Relaxed structures from a DFT study of Al(C2H5)2(CH3) adsorbed on Al-terminated Al3Ti(110)

They can include metastable forms and reference structures, such as a clean host or a free molecule. Learned potentials proposed many of the starting structures, and made any amorphous part.

A slab (Al67C5H13Ti18), relaxed in rev-vdW-DF2 with the first 48 atoms held:
103
Lattice="10.842 0 0 -2.7105 12.9145 0 0 0 27.5" pbc="T T F"
Al 1.355 2.152 6
Al 4.066 2.152 6
Al 6.776 2.152 6
Al 9.487 2.152 6
Al -1.355 6.457 6
Al 1.355 6.457 6
Al 4.066 6.457 6
Al 6.776 6.457 6
Al -1.355 10.762 6
Al 1.355 10.762 6
Al 4.066 10.762 6
Al 6.776 10.762 6
Al 0 0 7.355
Ti 2.711 0 7.355
Al 5.421 0 7.355
Ti 8.132 0 7.355
Ti 0 4.305 7.355
Al 2.71 4.305 7.355
Ti 5.421 4.305 7.355
Al 8.132 4.305 7.355
Al 0 8.61 7.355
Ti 2.711 8.61 7.355
Al 5.421 8.61 7.355
Ti 8.131 8.61 7.355
Al 1.355 2.152 8.71
Al 4.066 2.152 8.71
Al 6.776 2.152 8.71
Al 9.487 2.152 8.71
Al -1.355 6.457 8.71
Al 1.355 6.457 8.71
Al 4.066 6.457 8.71
Al 6.776 6.457 8.71
Al -1.355 10.762 8.71
Al 1.355 10.762 8.71
Al 4.066 10.762 8.71
Al 6.776 10.762 8.71
Ti 0 0 10.066
Al 2.711 0 10.066
Ti 5.421 0 10.066
Al 8.132 0 10.066
Al 0 4.305 10.066
Ti 2.71 4.305 10.066
Al 5.421 4.305 10.066
Ti 8.132 4.305 10.066
Ti 0 8.61 10.066
Al 2.711 8.61 10.066
Ti 5.421 8.61 10.066
Al 8.131 8.61 10.066
Al 1.359 2.155 11.407
Al 4.069 2.15 11.365
Al 9.487 2.151 11.371
Al 9.477 6.448 11.403
Al 1.346 6.46 11.408
Al 4.057 6.459 11.405
Al 6.767 6.463 11.402
Al -1.352 10.759 11.401
Al 1.358 10.764 11.37
Al 6.777 10.763 11.366
Al 6.784 2.155 11.5
Al 4.074 10.757 11.502
Ti 2.723 -0.001 12.772
Ti 0.001 4.312 12.771
Ti 5.397 4.317 12.76
Ti 2.685 8.606 12.759
Ti 8.132 8.597 12.772
Ti 5.469 12.913 12.785
Al 0.048 0.002 12.911
Al 8.109 4.277 12.949
Al 2.7 4.333 12.962
Al -0.011 8.589 12.953
Al 5.399 8.631 12.952
Al 2.743 12.913 13.015
Al 4.045 2.167 13.984
Al 9.558 2.221 13.973
Al 6.844 10.696 13.964
Al 1.334 10.753 13.992
Al 1.377 2.157 14.063
Al 6.762 6.435 14.056
Al 1.351 6.466 14.066
Al 4.058 6.475 14.063
Al 9.476 6.456 14.058
Al -1.335 10.757 14.053
Al 6.769 2.202 14.357
Al 4.056 10.706 14.369
Al 8.622 0.007 15.318
C 6.708 2.514 16.367
H 6.442 3.585 16.438
C 4.05 10.397 16.366
H 3.552 9.426 16.523
H 4.663 1.81 16.743
H 7.705 2.426 16.832
H 5.046 10.338 16.834
H 3.464 11.159 16.904
H -2.319 12.2 16.998
H 5.899 0.589 17.063
C 5.687 1.668 17.136
C 9.175 0.017 17.224
H 7.35 10.918 17.344
H 9.466 1.05 17.479
C 7.609 11.965 17.569
H 5.573 12.71 17.837
H 5.655 1.925 18.208
H 7.871 12.012 18.639

A slab (Al67C5H13Ti18), relaxed in rev-vdW-DF2 with the first 48 atoms held:
103
Lattice="10.842 0 0 -2.7105 12.9145 0 0 0 27.5" pbc="T T F"
Al 1.355 2.152 6
Al 4.066 2.152 6
Al 6.776 2.152 6
Al 9.487 2.152 6
Al -1.355 6.457 6
Al 1.355 6.457 6
Al 4.066 6.457 6
Al 6.776 6.457 6
Al -1.355 10.762 6
Al 1.355 10.762 6
Al 4.066 10.762 6
Al 6.776 10.762 6
Al 0 0 7.355
Ti 2.711 0 7.355
Al 5.421 0 7.355
Ti 8.132 0 7.355
Ti 0 4.305 7.355
Al 2.71 4.305 7.355
Ti 5.421 4.305 7.355
Al 8.132 4.305 7.355
Al 0 8.61 7.355
Ti 2.711 8.61 7.355
Al 5.421 8.61 7.355
Ti 8.131 8.61 7.355
Al 1.355 2.152 8.71
Al 4.066 2.152 8.71
Al 6.776 2.152 8.71
Al 9.487 2.152 8.71
Al -1.355 6.457 8.71
Al 1.355 6.457 8.71
Al 4.066 6.457 8.71
Al 6.776 6.457 8.71
Al -1.355 10.762 8.71
Al 1.355 10.762 8.71
Al 4.066 10.762 8.71
Al 6.776 10.762 8.71
Ti 0 0 10.066
Al 2.711 0 10.066
Ti 5.421 0 10.066
Al 8.132 0 10.066
Al 0 4.305 10.066
Ti 2.71 4.305 10.066
Al 5.421 4.305 10.066
Ti 8.132 4.305 10.066
Ti 0 8.61 10.066
Al 2.711 8.61 10.066
Ti 5.421 8.61 10.066
Al 8.131 8.61 10.066
Al 1.352 2.151 11.41
Al 4.065 2.154 11.409
Al 6.776 2.151 11.39
Al 9.485 2.155 11.392
Al 1.361 6.451 11.409
Al 4.067 6.464 11.407
Al 6.778 6.46 11.403
Al 9.485 6.451 11.406
Al -1.353 10.762 11.351
Al 1.353 10.759 11.365
Al 4.066 10.773 11.423
Al 6.779 10.77 11.469
Ti 8.123 0.002 12.797
Ti 0.004 4.301 12.787
Ti 5.421 4.312 12.787
Ti 2.7 8.614 12.762
Ti 8.146 8.609 12.753
Ti 0.002 12.913 12.769
Al 0 8.563 12.935
Al 2.7 12.879 12.942
Al 8.135 12.883 12.949
Al 2.714 4.312 12.972
Al 8.136 4.311 12.971
Al 5.431 8.695 13.015
Al 6.758 2.166 14.009
Al 9.508 2.15 14.016
Al 6.779 6.484 14.05
Al -1.324 10.741 13.96
Al 1.309 10.739 13.978
Al 1.36 2.148 14.061
Al 4.063 2.15 14.062
Al 1.362 6.464 14.067
Al 4.067 6.481 14.055
Al 9.481 6.464 14.063
Al 3.987 10.711 14.192
Al 6.828 10.77 14.31
Al 5.094 12.692 15.465
H 3.454 9.998 16.333
C 3.796 11.049 16.33
H 7.555 8.582 16.432
C 7.126 10.722 16.355
H 8.183 11.029 16.476
H 2.917 11.651 16.62
H 5.878 8.977 16.826
H 7.468 1.788 16.943
C 6.918 9.322 16.944
H 9.121 1.22 17.035
H 6.578 11.461 16.965
C 8.07 0.874 17.114
H 4.525 11.079 17.155
H 7.16 9.283 18.02
C 7.794 0.337 18.521
H 6.738 0.057 18.65
H 5.689 12.36 18.752
H 8.028 1.087 19.294

A slab (Al67C5H13Ti18), relaxed in rev-vdW-DF2 with the first 48 atoms held:
103
Lattice="10.842 0 0 -2.7105 12.9145 0 0 0 27.5" pbc="T T F"
Al 1.355 2.152 6
Al 4.066 2.152 6
Al 6.776 2.152 6
Al 9.487 2.152 6
Al -1.355 6.457 6
Al 1.355 6.457 6
Al 4.066 6.457 6
Al 6.776 6.457 6
Al -1.355 10.762 6
Al 1.355 10.762 6
Al 4.066 10.762 6
Al 6.776 10.762 6
Al 0 0 7.355
Ti 2.711 0 7.355
Al 5.421 0 7.355
Ti 8.132 0 7.355
Ti 0 4.305 7.355
Al 2.71 4.305 7.355
Ti 5.421 4.305 7.355
Al 8.132 4.305 7.355
Al 0 8.61 7.355
Ti 2.711 8.61 7.355
Al 5.421 8.61 7.355
Ti 8.131 8.61 7.355
Al 1.355 2.152 8.71
Al 4.066 2.152 8.71
Al 6.776 2.152 8.71
Al 9.487 2.152 8.71
Al -1.355 6.457 8.71
Al 1.355 6.457 8.71
Al 4.066 6.457 8.71
Al 6.776 6.457 8.71
Al -1.355 10.762 8.71
Al 1.355 10.762 8.71
Al 4.066 10.762 8.71
Al 6.776 10.762 8.71
Ti 0 0 10.066
Al 2.711 0 10.066
Ti 5.421 0 10.066
Al 8.132 0 10.066
Al 0 4.305 10.066
Ti 2.71 4.305 10.066
Al 5.421 4.305 10.066
Ti 8.132 4.305 10.066
Ti 0 8.61 10.066
Al 2.711 8.61 10.066
Ti 5.421 8.61 10.066
Al 8.131 8.61 10.066
Al 6.776 10.765 11.345
Al 1.359 2.155 11.396
Al 4.062 2.156 11.397
Al 6.775 2.152 11.409
Al 9.489 2.155 11.405
Al -1.357 6.464 11.404
Al 1.357 6.463 11.402
Al 4.063 6.451 11.405
Al 6.781 6.453 11.408
Al 4.072 10.762 11.352
Al -1.356 10.767 11.467
Al 1.358 10.764 11.472
Ti 2.732 8.604 12.738
Ti 8.115 8.609 12.745
Ti 2.714 0 12.791
Ti 8.132 0.001 12.769
Ti 0.002 4.317 12.789
Ti 5.427 4.309 12.784
Al 5.422 8.561 12.94
Al 8.125 12.878 12.939
Al 2.711 4.325 12.963
Al 8.137 4.317 12.972
Al -0.003 8.705 12.982
Al 2.719 12.874 12.98
Al 1.331 2.186 14.018
Al 4.113 2.215 14.013
Al 4.107 10.746 13.962
Al 6.737 10.743 13.95
Al 6.792 2.15 14.061
Al 9.485 2.154 14.058
Al -1.353 6.495 14.054
Al 1.36 6.496 14.052
Al 4.06 6.469 14.064
Al 6.787 6.469 14.067
Al -1.417 10.741 14.327
Al 1.429 10.657 14.336
Al 2.827 0.043 15.357
C 1.673 10.329 16.349
C -1.832 10.617 16.321
H 1.792 9.229 16.351
H 3.836 10.688 16.527
H 7.977 10.956 16.514
H -1.793 9.541 16.561
H 0.765 10.528 16.936
C 2.886 10.983 17.016
H -1.187 11.141 17.042
H 2.847 12.084 16.981
H 1.443 2.198 17.151
C 2.885 0.541 17.278
H 3.768 1.191 17.415
H 0.716 0.652 17.625
C 1.616 1.278 17.735
H 0.355 12.567 17.905
H 2.985 10.688 18.075
H 1.678 1.578 18.794

A slab (Al67C5H13Ti18), relaxed in rev-vdW-DF2 with the first 48 atoms held:
103
Lattice="10.842 0 0 -2.7105 12.9145 0 0 0 27.5" pbc="T T F"
Al 1.355 2.152 6
Al 4.066 2.152 6
Al 6.776 2.152 6
Al 9.487 2.152 6
Al -1.355 6.457 6
Al 1.355 6.457 6
Al 4.066 6.457 6
Al 6.776 6.457 6
Al -1.355 10.762 6
Al 1.355 10.762 6
Al 4.066 10.762 6
Al 6.776 10.762 6
Al 0 0 7.355
Ti 2.711 0 7.355
Al 5.421 0 7.355
Ti 8.132 0 7.355
Ti 0 4.305 7.355
Al 2.71 4.305 7.355
Ti 5.421 4.305 7.355
Al 8.132 4.305 7.355
Al 0 8.61 7.355
Ti 2.711 8.61 7.355
Al 5.421 8.61 7.355
Ti 8.131 8.61 7.355
Al 1.355 2.152 8.71
Al 4.066 2.152 8.71
Al 6.776 2.152 8.71
Al 9.487 2.152 8.71
Al -1.355 6.457 8.71
Al 1.355 6.457 8.71
Al 4.066 6.457 8.71
Al 6.776 6.457 8.71
Al -1.355 10.762 8.71
Al 1.355 10.762 8.71
Al 4.066 10.762 8.71
Al 6.776 10.762 8.71
Ti 0 0 10.066
Al 2.711 0 10.066
Ti 5.421 0 10.066
Al 8.132 0 10.066
Al 0 4.305 10.066
Ti 2.71 4.305 10.066
Al 5.421 4.305 10.066
Ti 8.132 4.305 10.066
Ti 0 8.61 10.066
Al 2.711 8.61 10.066
Ti 5.421 8.61 10.066
Al 8.131 8.61 10.066
Al -1.352 6.458 11.349
Al 1.352 6.455 11.344
Al 4.069 2.149 11.397
Al 1.357 2.151 11.408
Al 6.773 2.15 11.394
Al 9.484 2.151 11.407
Al -1.359 10.768 11.409
Al 1.359 10.768 11.406
Al 4.065 10.755 11.403
Al 6.779 10.755 11.403
Al 4.063 6.452 11.469
Al 6.776 6.454 11.472
Ti 2.692 8.614 12.74
Ti 8.151 8.613 12.74
Ti 2.708 0 12.787
Ti -0.003 4.302 12.768
Ti 5.421 4.303 12.794
Ti 5.424 12.897 12.785
Al 2.702 4.339 12.944
Al 0.001 8.657 12.942
Al 8.137 4.35 12.973
Al 5.42 8.511 12.986
Al 2.71 12.896 12.962
Al 8.131 12.9 12.972
Al 1.313 6.463 13.946
Al 4.031 2.115 14.017
Al 6.82 2.092 14.011
Al -1.315 6.478 13.959
Al 9.497 2.148 14.06
Al 1.347 2.154 14.06
Al -1.361 10.75 14.067
Al 4.064 10.724 14.054
Al 6.78 10.719 14.051
Al 1.364 10.752 14.067
Al 4.008 6.495 14.323
Al 6.854 6.547 14.346
Al 5.501 4.248 15.361
C 3.569 6.689 16.304
C 7.107 6.769 16.378
H 2.988 7.622 16.39
H 9.297 6.953 16.453
H 6.939 7.857 16.495
H 2.93 5.865 16.666
H 8.703 5.313 16.795
C 8.478 6.384 16.936
H 6.329 6.288 16.987
H 4.428 6.778 16.983
H 5.776 1.601 17.079
H 4.096 2.128 17.271
C 5.549 3.78 17.29
C 5.13 2.333 17.593
H 6.578 3.961 17.649
H 4.908 4.489 17.841
H 8.561 6.598 18.016
H 5.184 2.111 18.671

A slab (Al67C5H13Ti18), relaxed in rev-vdW-DF2 with the first 48 atoms held:
103
Lattice="10.842 0 0 -2.7105 12.9145 0 0 0 27.5" pbc="T T F"
Al 1.355 2.152 6
Al 4.066 2.152 6
Al 6.776 2.152 6
Al 9.487 2.152 6
Al -1.355 6.457 6
Al 1.355 6.457 6
Al 4.066 6.457 6
Al 6.776 6.457 6
Al -1.355 10.762 6
Al 1.355 10.762 6
Al 4.066 10.762 6
Al 6.776 10.762 6
Al 0 0 7.355
Ti 2.711 0 7.355
Al 5.421 0 7.355
Ti 8.132 0 7.355
Ti 0 4.305 7.355
Al 2.71 4.305 7.355
Ti 5.421 4.305 7.355
Al 8.132 4.305 7.355
Al 0 8.61 7.355
Ti 2.711 8.61 7.355
Al 5.421 8.61 7.355
Ti 8.131 8.61 7.355
Al 1.355 2.152 8.71
Al 4.066 2.152 8.71
Al 6.776 2.152 8.71
Al 9.487 2.152 8.71
Al -1.355 6.457 8.71
Al 1.355 6.457 8.71
Al 4.066 6.457 8.71
Al 6.776 6.457 8.71
Al -1.355 10.762 8.71
Al 1.355 10.762 8.71
Al 4.066 10.762 8.71
Al 6.776 10.762 8.71
Ti 0 0 10.066
Al 2.711 0 10.066
Ti 5.421 0 10.066
Al 8.132 0 10.066
Al 0 4.305 10.066
Ti 2.71 4.305 10.066
Al 5.421 4.305 10.066
Ti 8.132 4.305 10.066
Ti 0 8.61 10.066
Al 2.711 8.61 10.066
Ti 5.421 8.61 10.066
Al 8.131 8.61 10.066
Al 1.359 2.157 11.407
Al 4.076 2.151 11.403
Al 6.784 2.153 11.397
Al 9.486 2.152 11.405
Al 1.35 6.456 11.408
Al 4.059 6.459 11.404
Al 6.772 6.464 11.406
Al 9.478 6.455 11.408
Al -1.363 10.764 11.403
Al 1.348 10.76 11.375
Al 6.771 10.766 11.373
Al 4.068 10.756 11.5
Ti 2.713 0.003 12.766
Ti -0.002 4.305 12.787
Ti 5.419 4.312 12.79
Ti 2.682 8.604 12.754
Ti 8.122 8.619 12.78
Ti 5.432 12.912 12.809
Al 0.019 0.021 12.909
Al 5.404 8.658 12.937
Al 2.707 4.319 12.973
Al 8.128 4.299 12.971
Al -0.018 8.597 12.956
Al 2.716 12.866 13.001
Al 6.759 2.145 14.033
Al 4.061 2.158 14.045
Al 9.516 2.166 14.037
Al 1.32 10.756 14.007
Al 6.81 10.804 13.998
Al 1.366 2.15 14.065
Al 1.349 6.468 14.062
Al 4.056 6.491 14.057
Al 6.768 6.467 14.058
Al 9.475 6.464 14.065
Al -1.354 10.774 14.051
Al 4.043 10.667 14.386
Al 8.246 0.049 15.687
H 4.886 0.42 16.047
H 8.13 12.773 16.119
H 4.987 9.256 16.334
C 4.252 10.079 16.318
H 3.287 9.668 16.656
C 7.233 12.772 16.763
C 5.384 0.221 17.012
C 6.846 0.668 17.009
H 6.889 1.778 16.981
H 4.572 10.824 17.061
H 7.316 10.623 17.216
H 2.579 12.054 17.193
H 9.991 0.806 17.335
C 7.296 11.591 17.744
H 4.79 0.734 17.787
H 7.311 0.408 17.98
H 6.427 11.569 18.421
H 8.197 11.632 18.378

A slab (Al67C5H13Ti18), relaxed in rev-vdW-DF2 with the first 48 atoms held:
103
Lattice="10.842 0 0 -2.7105 12.9145 0 0 0 27.5" pbc="T T F"
Al 1.355 2.152 6
Al 4.066 2.152 6
Al 6.776 2.152 6
Al 9.487 2.152 6
Al -1.355 6.457 6
Al 1.355 6.457 6
Al 4.066 6.457 6
Al 6.776 6.457 6
Al -1.355 10.762 6
Al 1.355 10.762 6
Al 4.066 10.762 6
Al 6.776 10.762 6
Al 0 0 7.355
Ti 2.711 0 7.355
Al 5.421 0 7.355
Ti 8.132 0 7.355
Ti 0 4.305 7.355
Al 2.71 4.305 7.355
Ti 5.421 4.305 7.355
Al 8.132 4.305 7.355
Al 0 8.61 7.355
Ti 2.711 8.61 7.355
Al 5.421 8.61 7.355
Ti 8.131 8.61 7.355
Al 1.355 2.152 8.71
Al 4.066 2.152 8.71
Al 6.776 2.152 8.71
Al 9.487 2.152 8.71
Al -1.355 6.457 8.71
Al 1.355 6.457 8.71
Al 4.066 6.457 8.71
Al 6.776 6.457 8.71
Al -1.355 10.762 8.71
Al 1.355 10.762 8.71
Al 4.066 10.762 8.71
Al 6.776 10.762 8.71
Ti 0 0 10.066
Al 2.711 0 10.066
Ti 5.421 0 10.066
Al 8.132 0 10.066
Al 0 4.305 10.066
Ti 2.71 4.305 10.066
Al 5.421 4.305 10.066
Ti 8.132 4.305 10.066
Ti 0 8.61 10.066
Al 2.711 8.61 10.066
Ti 5.421 8.61 10.066
Al 8.131 8.61 10.066
Al 6.776 2.142 11.422
Al 1.357 2.152 11.353
Al 4.062 2.155 11.364
Al -1.353 6.454 11.403
Al 1.354 6.463 11.407
Al 4.07 6.464 11.407
Al 6.778 6.452 11.408
Al -1.359 10.763 11.408
Al 1.354 10.761 11.411
Al 4.065 10.763 11.393
Al 6.774 10.759 11.388
Al 9.489 2.145 11.468
Ti 2.711 0.002 12.768
Ti 0.014 4.304 12.754
Ti 5.41 4.301 12.763
Ti 2.709 8.613 12.787
Ti 8.134 8.603 12.787
Ti 5.411 12.912 12.797
Al 0.003 0.034 12.949
Al 5.409 0.033 12.942
Al 2.71 4.351 12.936
Al 8.141 4.221 13.015
Al 0 8.605 12.971
Al 5.425 8.601 12.972
Al 1.386 2.174 13.962
Al 4.019 2.173 13.976
Al 9.487 6.432 14.048
Al 4.046 10.75 14.011
Al 6.796 10.762 14.012
Al 4.073 6.449 14.066
Al 6.776 6.433 14.058
Al 1.35 6.452 14.063
Al -1.352 10.763 14.06
Al 1.351 10.768 14.065
Al 6.697 2.2 14.187
Al 9.537 2.146 14.313
Al 7.797 0.222 15.466
C 6.502 1.858 16.329
H 6.16 2.909 16.326
C 9.832 2.195 16.358
H -0.579 4.334 16.432
H 0.047 1.887 16.48
H 5.623 1.257 16.619
H 8.584 3.942 16.822
C 9.624 3.596 16.944
H 4.779 11.113 16.935
H 9.283 1.457 16.971
H 6.42 11.715 17.042
C 5.361 12.039 17.113
H 7.228 1.832 17.157
H 9.862 3.637 18.02
C 5.063 12.567 18.518
H 4 12.825 18.638
H 8.356 0.558 18.754
H 5.306 11.823 19.293

A slab (Al67C5H13Ti18), relaxed in rev-vdW-DF2 with the first 48 atoms held:
103
Lattice="10.842 0 0 -2.7105 12.9145 0 0 0 27.5" pbc="T T F"
Al 1.355 2.152 6
Al 4.066 2.152 6
Al 6.776 2.152 6
Al 9.487 2.152 6
Al -1.355 6.457 6
Al 1.355 6.457 6
Al 4.066 6.457 6
Al 6.776 6.457 6
Al -1.355 10.762 6
Al 1.355 10.762 6
Al 4.066 10.762 6
Al 6.776 10.762 6
Al 0 0 7.355
Ti 2.711 0 7.355
Al 5.421 0 7.355
Ti 8.132 0 7.355
Ti 0 4.305 7.355
Al 2.71 4.305 7.355
Ti 5.421 4.305 7.355
Al 8.132 4.305 7.355
Al 0 8.61 7.355
Ti 2.711 8.61 7.355
Al 5.421 8.61 7.355
Ti 8.131 8.61 7.355
Al 1.355 2.152 8.71
Al 4.066 2.152 8.71
Al 6.776 2.152 8.71
Al 9.487 2.152 8.71
Al -1.355 6.457 8.71
Al 1.355 6.457 8.71
Al 4.066 6.457 8.71
Al 6.776 6.457 8.71
Al -1.355 10.762 8.71
Al 1.355 10.762 8.71
Al 4.066 10.762 8.71
Al 6.776 10.762 8.71
Ti 0 0 10.066
Al 2.711 0 10.066
Ti 5.421 0 10.066
Al 8.132 0 10.066
Al 0 4.305 10.066
Ti 2.71 4.305 10.066
Al 5.421 4.305 10.066
Ti 8.132 4.305 10.066
Ti 0 8.61 10.066
Al 2.711 8.61 10.066
Ti 5.421 8.61 10.066
Al 8.131 8.61 10.066
Al 1.357 2.148 11.408
Al 9.488 2.148 11.41
Al 4.063 2.159 11.409
Al 6.78 2.159 11.409
Al 1.353 6.456 11.407
Al 4.066 6.457 11.411
Al 6.777 6.458 11.398
Al 9.485 6.457 11.391
Al -1.354 10.753 11.441
Al 1.358 10.765 11.358
Al 4.065 10.763 11.357
Al 6.776 10.751 11.425
Ti 0.002 4.299 12.789
Ti 5.42 4.312 12.79
Ti 2.71 8.612 12.762
Ti 8.131 8.62 12.803
Ti 0.011 12.91 12.764
Ti 5.412 12.906 12.768
Al 5.42 0.048 12.937
Al 5.412 8.633 12.928
Al 2.711 4.3 12.973
Al 8.132 4.305 12.978
Al 0.006 8.64 12.955
Al 8.132 12.834 13.015
Al -1.342 6.467 14.017
Al 6.767 6.48 14.028
Al 1.388 10.783 13.965
Al 4.019 10.784 13.963
Al 1.356 2.13 14.056
Al 4.061 2.149 14.066
Al 6.784 2.148 14.068
Al 9.485 2.131 14.06
Al 1.359 6.459 14.059
Al 4.063 6.466 14.065
Al -1.284 10.789 14.238
Al 6.699 10.766 14.191
Al 8.105 9.047 15.576
C 6.441 10.438 16.324
H 5.433 9.993 16.357
H 1.009 10.467 16.441
C -1.176 10.694 16.38
H -1.098 11.8 16.388
H 6.343 11.523 16.505
H 0.137 8.977 16.812
H 9.154 7.155 16.892
C 0.107 10.07 16.942
H 7.409 7.062 16.952
C 8.253 7.766 17.102
H -1.986 10.536 17.114
H 6.947 10.072 17.235
H 0.231 10.287 18.017
C 8.275 8.233 18.562
H 7.364 8.793 18.829
H -1.707 8.885 18.774
H 8.335 7.384 19.261
